Relaxed structures: P4mm PbTiO3(100) on P-3m1 La2O2Se(01-11)

4 cells of PbTiO3(100) on 2 of La2O2Se(01-11), with [001] along [2-1-10]; the film is strained by +2.4% and −1.4% in the plane and −0.4% along its normal. The learned potential PET-MAD placed the film on the substrate, for up to three pairs of terminations. DFT then relaxed up to 6 Å on each side of the interface, with the rest of the substrate held and the rest of the film rigid, and the same atoms of each slab alone.

The interface (24 La, 84 O, 20 Pb, 12 Se and 20 Ti atoms), relaxed in r2SCAN+rVV10:
160
Lattice="4.074 0 0 0 15.9508 0 0 0 50.4" pbc="T T F"
O 4.071 3.3 7.032
O 2.034 11.276 7.032
Se 2.035 7.755 7.517
Se 4.072 15.73 7.517
La 2.031 2.239 7.556
La 4.068 10.214 7.556
La 4.072 5.404 7.942
La 2.035 13.379 7.942
O 2.037 4.385 8.71
O 4.074 12.36 8.71
O 2.035 1.717 9.9
O 4.072 9.692 9.9
La 4.07 0.635 10.653
La 2.033 8.611 10.653
Se 4.072 6.25 10.847
Se 2.035 14.226 10.847
La 2.036 3.863 11.014
La 4.073 11.839 11.014
O 0 2.789 11.738
O 2.037 10.765 11.738
O 0 0.161 13.064
O 2.037 8.137 13.064
La 0 7.051 13.84
La 2.037 15.027 13.84
Se 2.037 4.683 13.983
Se 0 12.658 13.983
La 0 2.314 14.126
La 2.037 10.289 14.126
O 2.037 1.228 14.902
O 0 9.204 14.902
O 0 6.576 16.229
O 2.037 14.551 16.229
La 2.037 5.49 17.005
La 0 13.466 17.005
Se 0 3.122 17.148
Se 2.037 11.097 17.148
La 2.037 0.753 17.291
La 0 8.728 17.291
O 2.037 7.643 18.066
O 0 15.618 18.066
O 1.966 5.024 19.391
O 0.074 12.996 19.39
La 4.006 3.944 20.172
La 2.112 11.92 20.181
Se 2.037 1.572 20.309
Se 0.006 9.542 20.312
La 0.088 15.137 20.448
La 1.952 7.167 20.452
O 3.955 6.101 21.253
O 2.159 14.076 21.253
O 3.875 3.465 22.517
O 2.252 11.424 22.517
La 1.968 2.383 23.302
La 0.102 10.364 23.298
Se 0.236 0.029 23.408
Se 1.787 7.977 23.459
La 3.721 5.643 23.659
La 2.396 13.632 23.678
O 0.422 12.551 24.134
O 1.621 4.539 24.209
O 1.229 2.259 25.74
O 0.894 10.353 25.73
O 3.426 4.335 26
Ti 0.637 12.153 26.045
Ti 0.768 0.21 26.105
Ti 1.142 4.108 26.053
Ti 0.981 8.155 26.108
O 3.259 8.27 26.124
O 2.866 12.329 26.068
O 1.054 14.325 26.056
O 3.081 0.291 26.204
O 1.149 6.339 26.159
Pb 2.713 14.077 27.847
O 1.326 4.239 27.95
Pb 3.001 6.115 27.855
O 1.086 0.462 27.98
Pb 2.885 2.08 28.018
O 1.194 8.469 27.959
Pb 2.9 10.122 27.969
O 0.965 12.279 27.954
O 1.166 6.335 29.848
Ti 0.875 0.191 29.919
O 3.143 0.362 29.897
O 1.164 2.335 29.933
Ti 0.945 4.195 29.892
O 3.227 4.331 29.894
Ti 0.921 8.188 29.902
O 3.19 8.34 29.86
O 1.135 10.31 29.922
Ti 0.845 12.166 29.9
O 3.12 12.276 29.917
O 1.094 14.298 29.897
O 1.179 0.371 31.829
Pb 2.795 2.154 31.826
O 1.179 4.359 31.829
Pb 2.795 6.142 31.826
O 1.179 8.347 31.829
Pb 2.795 10.129 31.826
O 1.179 12.334 31.829
Pb 2.795 14.117 31.826
Ti 0.892 0.209 33.767
O 3.177 0.391 33.771
O 1.156 2.345 33.769
Ti 0.892 4.197 33.767
O 3.177 4.379 33.771
O 1.156 6.333 33.769
Ti 0.892 8.184 33.767
O 3.177 8.366 33.771
O 1.156 10.321 33.769
Ti 0.892 12.172 33.767
O 3.177 12.354 33.771
O 1.156 14.309 33.769
O 1.179 0.371 35.711
Pb 2.795 2.154 35.708
O 1.179 4.359 35.711
Pb 2.795 6.142 35.708
O 1.179 8.347 35.711
Pb 2.795 10.129 35.708
O 1.179 12.334 35.711
Pb 2.795 14.117 35.708
Ti 0.892 0.209 37.649
Ti 0.892 4.197 37.649
Ti 0.892 8.184 37.649
Ti 0.892 12.172 37.649
O 3.177 0.391 37.653
O 1.156 2.345 37.651
O 3.177 4.379 37.653
O 1.156 6.333 37.651
O 3.177 8.366 37.653
O 1.156 10.321 37.651
O 3.177 12.354 37.653
O 1.156 14.309 37.651
Pb 2.78 2.16 39.542
Pb 2.78 6.148 39.542
Pb 2.78 10.136 39.542
Pb 2.78 14.123 39.542
O 1.189 0.37 39.572
O 1.189 4.357 39.572
O 1.189 8.345 39.572
O 1.189 12.333 39.572
O 1.186 2.331 41.546
O 1.186 6.319 41.546
O 1.186 10.306 41.546
O 1.186 14.294 41.546
Ti 0.882 0.256 41.572
O 3.166 0.394 41.551
Ti 0.882 4.244 41.572
O 3.166 4.381 41.551
Ti 0.882 8.232 41.572
O 3.166 8.369 41.551
Ti 0.882 12.22 41.572
O 3.166 12.357 41.551
O 1.218 0.343 43.407
Pb 2.629 2.148 43.368
O 1.218 4.331 43.407
Pb 2.629 6.135 43.368
O 1.218 8.318 43.407
Pb 2.629 10.123 43.368
O 1.218 12.306 43.407
Pb 2.629 14.111 43.368

The strained slab of P4mm PbTiO3(100) alone (60 O, 20 Pb and 20 Ti atoms), relaxed in r2SCAN+rVV10:
100
Lattice="4.074 0 0 0 15.9508 0 0 0 30.72" pbc="T T F"
O 1.141 6.335 6.639
O 1.14 14.308 6.637
O 3.212 0.375 6.699
O 1.137 2.408 6.743
O 3.212 8.35 6.701
O 1.138 10.381 6.744
Ti 0.936 0.172 6.831
O 3.201 4.337 6.771
Ti 0.936 8.15 6.832
O 3.202 12.31 6.771
Ti 0.914 4.297 6.863
Ti 0.914 12.271 6.863
Pb 2.951 2.228 8.294
Pb 2.95 10.203 8.298
O 1.152 0.304 8.627
O 1.152 8.281 8.629
O 1.139 4.417 8.67
Pb 2.87 6.205 8.694
O 1.14 12.392 8.67
Pb 2.87 14.181 8.697
Ti 0.892 0.255 10.626
O 3.185 0.326 10.604
O 1.124 2.341 10.619
Ti 0.895 4.179 10.633
O 3.176 4.361 10.601
O 1.164 6.351 10.605
Ti 0.892 8.229 10.626
O 3.185 8.302 10.604
O 1.124 10.317 10.619
Ti 0.895 12.155 10.633
O 3.176 12.337 10.601
O 1.165 14.327 10.604
O 1.183 0.385 12.535
Pb 2.798 2.168 12.532
O 1.183 4.373 12.535
Pb 2.798 6.156 12.532
O 1.183 8.361 12.535
Pb 2.798 10.143 12.532
O 1.183 12.348 12.535
Pb 2.798 14.131 12.532
Ti 0.896 0.223 14.473
O 3.181 0.405 14.478
O 1.159 2.359 14.476
Ti 0.896 4.211 14.473
O 3.181 4.393 14.478
O 1.159 6.347 14.476
Ti 0.896 8.198 14.473
O 3.181 8.38 14.478
O 1.159 10.335 14.476
Ti 0.896 12.186 14.473
O 3.181 12.368 14.478
O 1.159 14.322 14.476
O 1.183 0.385 16.417
Pb 2.798 2.168 16.414
O 1.183 4.373 16.417
Pb 2.798 6.156 16.414
O 1.183 8.361 16.417
Pb 2.798 10.143 16.414
O 1.183 12.348 16.417
Pb 2.798 14.131 16.414
Ti 0.896 0.223 18.355
O 3.181 0.405 18.36
O 1.159 2.359 18.358
Ti 0.896 4.211 18.355
O 3.181 4.393 18.36
O 1.159 6.347 18.358
Ti 0.896 8.198 18.355
O 3.181 8.38 18.36
O 1.159 10.335 18.358
Ti 0.896 12.186 18.355
O 3.181 12.368 18.36
O 1.159 14.322 18.358
Pb 2.783 2.174 20.248
Pb 2.783 6.162 20.248
Pb 2.783 10.149 20.248
Pb 2.783 14.137 20.248
O 1.192 0.383 20.278
O 1.192 4.371 20.278
O 1.192 8.359 20.278
O 1.192 12.347 20.278
Ti 0.886 0.27 22.278
O 3.169 0.407 22.257
O 1.19 2.345 22.252
Ti 0.886 4.258 22.278
O 3.169 4.395 22.257
O 1.19 6.332 22.252
Ti 0.886 8.246 22.278
O 3.169 8.383 22.257
O 1.19 10.32 22.252
Ti 0.886 12.233 22.278
O 3.169 12.37 22.257
O 1.19 14.308 22.252
O 1.221 0.357 24.113
Pb 2.632 2.161 24.075
O 1.221 4.344 24.113
Pb 2.632 6.149 24.075
O 1.221 8.332 24.113
Pb 2.632 10.137 24.075
O 1.221 12.32 24.113
Pb 2.632 14.125 24.075

The interface (24 La, 84 O, 20 Pb, 12 Se and 20 Ti atoms), relaxed in r2SCAN+rVV10:
160
Lattice="4.074 0 0 0 15.9508 0 0 0 50.4" pbc="T T F"
O 4.071 3.3 6.83
O 2.034 11.276 6.83
Se 2.035 7.755 7.314
Se 4.072 15.73 7.314
La 2.031 2.239 7.354
La 4.068 10.214 7.354
La 4.072 5.404 7.74
La 2.035 13.379 7.74
O 2.037 4.385 8.508
O 4.074 12.36 8.508
O 2.035 1.717 9.697
O 4.072 9.692 9.697
La 4.07 0.635 10.45
La 2.033 8.611 10.45
Se 4.072 6.25 10.645
Se 2.035 14.226 10.645
La 2.036 3.863 10.812
La 4.073 11.839 10.812
O 0 2.789 11.535
O 2.037 10.765 11.535
O 0 0.161 12.862
O 2.037 8.137 12.862
La 0 7.051 13.638
La 2.037 15.027 13.638
Se 2.037 4.683 13.781
Se 0 12.658 13.781
La 0 2.314 13.924
La 2.037 10.289 13.924
O 2.037 1.228 14.7
O 0 9.204 14.7
O 0 6.576 16.026
O 2.037 14.551 16.026
La 2.037 5.49 16.802
La 0 13.466 16.802
Se 0 3.122 16.945
Se 2.037 11.097 16.945
La 2.037 0.753 17.088
La 0 8.728 17.088
O 2.037 7.643 17.864
O 0 15.618 17.864
O 2.054 5.013 19.185
O 4.056 12.998 19.183
La 0.013 3.904 19.964
La 2.021 11.936 19.957
Se 2.034 1.567 20.139
Se 0 9.547 20.105
La 2.06 7.164 20.241
La 4.051 15.148 20.268
O 0.032 6.09 21.02
O 2.006 14.082 21.034
O 0.042 3.419 22.325
O 1.991 11.401 22.292
La 4.072 10.393 23.03
La 2.018 2.406 23.18
Se 4.025 0.047 23.28
La 0.107 5.617 23.343
Se 2.054 8.036 23.268
La 1.941 13.61 23.476
O 2.116 4.574 23.884
O 3.985 12.526 23.927
O 1.89 2.131 26.037
O 1.897 14 26.094
O 1.768 6.176 26.227
Pb 3.126 8.174 26.155
O 1.802 10.139 26.168
Pb 3.467 0.23 26.263
Pb 3.156 4.232 26.25
Pb 3.552 12.171 26.388
O 1.77 0.141 28.01
O 3.803 2.12 28.005
Ti 1.518 2.174 28.002
O 1.763 4.109 28.035
Ti 1.5 10.178 28.03
O 3.822 14.097 28.034
Ti 1.558 14.152 28.011
O 3.737 6.106 28.119
Ti 1.449 6.228 28.07
O 1.754 8.143 28.106
O 3.775 10.109 28.111
O 1.755 12.122 28.125
Pb 3.393 0.271 30.042
O 1.793 2.097 29.976
Pb 3.405 4.296 30.027
O 1.78 6.066 30.026
Pb 3.41 8.288 30.026
O 1.807 10.095 30.033
O 1.824 14.114 29.999
Pb 3.388 12.218 30.053
O 1.769 0.128 31.935
O 3.79 2.082 31.937
Ti 1.505 2.264 31.933
O 1.769 4.115 31.935
O 3.79 6.07 31.937
Ti 1.505 6.252 31.933
O 1.769 8.103 31.935
O 3.79 10.058 31.937
Ti 1.505 10.24 31.933
O 1.769 12.091 31.935
O 3.79 14.045 31.937
Ti 1.505 14.227 31.933
Pb 3.408 0.319 33.874
O 1.792 2.102 33.877
Pb 3.408 4.307 33.874
O 1.792 6.09 33.877
Pb 3.408 8.295 33.874
O 1.792 10.077 33.877
Pb 3.408 12.282 33.874
O 1.792 14.065 33.877
O 1.769 0.128 35.817
O 3.79 2.082 35.819
Ti 1.505 2.264 35.815
O 1.769 4.115 35.817
O 3.79 6.07 35.819
Ti 1.505 6.252 35.815
O 1.769 8.103 35.817
O 3.79 10.058 35.819
Ti 1.505 10.24 35.815
O 1.769 12.091 35.817
O 3.79 14.045 35.819
Ti 1.505 14.227 35.815
Pb 3.408 0.319 37.756
O 1.792 2.102 37.759
Pb 3.408 4.307 37.756
O 1.792 6.09 37.759
Pb 3.408 8.295 37.756
O 1.792 10.077 37.759
Pb 3.408 12.282 37.756
O 1.792 14.065 37.759
O 1.76 0.133 39.68
O 3.792 2.131 39.684
Ti 1.501 2.266 39.66
O 1.76 4.121 39.68
O 3.792 6.119 39.684
Ti 1.501 6.254 39.66
O 1.76 8.108 39.68
O 3.792 10.106 39.684
Ti 1.501 10.241 39.66
O 1.76 12.096 39.68
O 3.792 14.094 39.684
Ti 1.501 14.229 39.66
O 1.758 2.115 41.633
O 1.758 6.103 41.633
O 1.758 10.091 41.633
O 1.758 14.079 41.633
Pb 3.475 0.277 41.783
Pb 3.475 4.265 41.783
Pb 3.475 8.253 41.783
Pb 3.475 12.241 41.783
Ti 1.515 2.254 43.434
Ti 1.515 6.241 43.434
Ti 1.515 10.229 43.434
Ti 1.515 14.217 43.434
O 3.803 2.132 43.548
O 3.803 6.119 43.548
O 3.803 10.107 43.548
O 3.803 14.095 43.548
O 1.736 0.115 43.582
O 1.736 4.103 43.582
O 1.736 8.091 43.582
O 1.736 12.078 43.582

The strained slab of P4mm PbTiO3(100) alone (60 O, 20 Pb and 20 Ti atoms), relaxed in r2SCAN+rVV10:
100
Lattice="4.074 0 0 0 15.9508 0 0 0 30.72" pbc="T T F"
Pb 3.257 0.38 6.705
O 1.807 2.139 6.658
Pb 3.257 4.369 6.705
O 1.807 6.126 6.658
Pb 3.257 8.356 6.705
O 1.807 10.114 6.658
Pb 3.257 12.343 6.705
O 1.807 14.102 6.658
O 1.799 0.16 8.526
O 3.77 2.091 8.508
Ti 1.5 2.249 8.491
O 1.799 4.148 8.525
O 3.771 6.079 8.509
Ti 1.5 6.237 8.491
O 1.799 8.136 8.526
O 3.77 10.066 8.509
Ti 1.5 10.224 8.491
O 1.799 12.123 8.526
O 3.77 14.054 8.509
Ti 1.5 14.212 8.491
Pb 3.393 0.334 10.523
O 1.795 2.122 10.492
Pb 3.393 4.322 10.523
O 1.795 6.111 10.492
Pb 3.393 8.309 10.523
O 1.795 10.098 10.492
Pb 3.393 12.297 10.523
O 1.795 14.086 10.492
O 1.766 0.148 12.416
O 3.788 2.102 12.418
Ti 1.503 2.284 12.413
O 1.766 4.135 12.416
O 3.788 6.09 12.418
Ti 1.503 6.272 12.413
O 1.766 8.123 12.416
O 3.788 10.078 12.418
Ti 1.503 10.259 12.413
O 1.766 12.111 12.416
O 3.788 14.065 12.418
Ti 1.503 14.247 12.413
Pb 3.405 0.339 14.354
O 1.79 2.122 14.357
Pb 3.405 4.327 14.354
O 1.79 6.11 14.357
Pb 3.405 8.314 14.354
O 1.79 10.097 14.357
Pb 3.405 12.302 14.354
O 1.79 14.085 14.357
O 1.766 0.148 16.297
O 3.788 2.102 16.299
Ti 1.503 2.284 16.295
O 1.766 4.135 16.297
O 3.788 6.09 16.299
Ti 1.503 6.272 16.295
O 1.766 8.123 16.297
O 3.788 10.078 16.299
Ti 1.503 10.259 16.295
O 1.766 12.111 16.297
O 3.788 14.065 16.299
Ti 1.503 14.247 16.295
Pb 3.405 0.339 18.236
O 1.79 2.122 18.239
Pb 3.405 4.327 18.236
O 1.79 6.11 18.239
Pb 3.405 8.314 18.236
O 1.79 10.097 18.239
Pb 3.405 12.302 18.236
O 1.79 14.085 18.239
Ti 1.498 2.286 20.14
Ti 1.498 6.274 20.14
Ti 1.498 10.261 20.14
Ti 1.498 14.249 20.14
O 1.757 0.153 20.161
O 3.79 2.151 20.164
O 1.757 4.141 20.161
O 3.79 6.138 20.164
O 1.757 8.128 20.161
O 3.79 10.126 20.164
O 1.757 12.116 20.161
O 3.79 14.114 20.164
O 1.755 2.135 22.113
O 1.755 6.123 22.113
O 1.755 10.111 22.113
O 1.755 14.099 22.113
Pb 3.472 0.297 22.264
Pb 3.472 4.285 22.264
Pb 3.472 8.273 22.264
Pb 3.472 12.26 22.264
Ti 1.512 2.273 23.914
Ti 1.512 6.261 23.914
Ti 1.512 10.249 23.914
Ti 1.512 14.237 23.914
O 3.801 2.152 24.028
O 3.801 6.139 24.028
O 3.801 10.127 24.028
O 3.801 14.115 24.028
O 1.733 0.135 24.062
O 1.733 4.123 24.062
O 1.733 8.111 24.062
O 1.733 12.098 24.062
